Relaxed structures: ZrSSe on Mo0.5W0.5Te2

In the stack, the two sheets are strained by up to about 3% to share a cell.

The stack (Mo8S13Se13Te32W8Zr13), relaxed in r2SCAN+rVV10:
87
Lattice="13.8251 0 0 -6.9127 11.973 0 0 0 24.2514" pbc="T T F"
Te -0.003 1.994 6.967
Te 3.46 1.999 6.968
Te 6.911 1.995 6.964
Te 10.372 1.997 6.97
Te -1.732 4.986 6.964
Te 1.732 4.989 6.968
Te 5.182 4.987 6.966
Te 8.642 4.991 6.968
Te -3.461 7.981 6.962
Te 0.003 7.983 6.964
Te 3.455 7.979 6.964
Te 6.915 7.984 6.969
Te -5.188 10.975 6.965
Te -1.725 10.979 6.964
Te 1.727 10.974 6.963
Te 5.188 10.977 6.97
Mo 0.003 0.003 8.802
W 3.454 0 8.795
Mo 6.92 0.003 8.794
Mo -1.726 2.995 8.801
W 1.724 2.989 8.8
Mo 5.19 2.996 8.8
W 8.637 2.992 8.799
Mo -3.456 5.99 8.796
W -0.006 5.982 8.793
Mo 3.459 5.985 8.799
W 6.907 5.985 8.8
Mo -5.183 8.984 8.797
W -1.732 8.979 8.788
Mo 1.733 8.979 8.793
W 5.18 8.976 8.799
W 3.454 11.97 8.799
Te -0.003 1.996 10.639
Te 3.464 1.998 10.632
Te 6.915 1.992 10.635
Te 10.371 1.996 10.634
Te -1.737 4.992 10.63
Te 1.726 4.989 10.629
Te 5.182 4.986 10.639
Te 8.642 4.995 10.633
Te -3.459 7.988 10.623
Te -0.001 7.982 10.615
Te 3.45 7.974 10.632
Te 6.915 7.986 10.633
Te -5.182 10.978 10.634
Te -1.719 10.977 10.618
Te 1.728 10.967 10.627
Te 5.188 10.974 10.634
Se 12.008 0.785 14.281
Se 1.903 1.704 14.284
Se 5.622 2.629 14.285
Se 9.35 3.545 14.283
Se -0.747 4.466 14.288
Se 2.973 5.393 14.285
Se 6.692 6.307 14.283
Se -3.411 7.224 14.294
Se 0.313 8.155 14.301
Se 4.035 9.077 14.286
Se 7.751 9.99 14.286
Se -2.355 10.914 14.296
Se 1.37 11.842 14.291
Zr 0.308 0.17 15.867
Zr 4.033 1.092 15.867
Zr 7.756 2.013 15.867
Zr 11.475 2.932 15.864
Zr 1.373 3.853 15.867
Zr 5.096 4.776 15.867
Zr 8.818 5.695 15.869
Zr -1.288 6.617 15.869
Zr 2.437 7.536 15.868
Zr 6.159 8.459 15.866
Zr -3.945 9.382 15.868
Zr -0.218 10.302 15.871
Zr 3.501 11.222 15.864
S 6.158 0.481 17.206
S 9.882 1.4 17.205
S -0.224 2.316 17.206
S 3.501 3.24 17.206
S 7.223 4.161 17.206
S -2.879 5.079 17.206
S 0.844 6 17.206
S 4.565 6.924 17.206
S 8.286 7.842 17.205
S -1.817 8.765 17.205
S 1.906 9.69 17.206
S 5.625 10.609 17.206
S -4.479 11.529 17.206
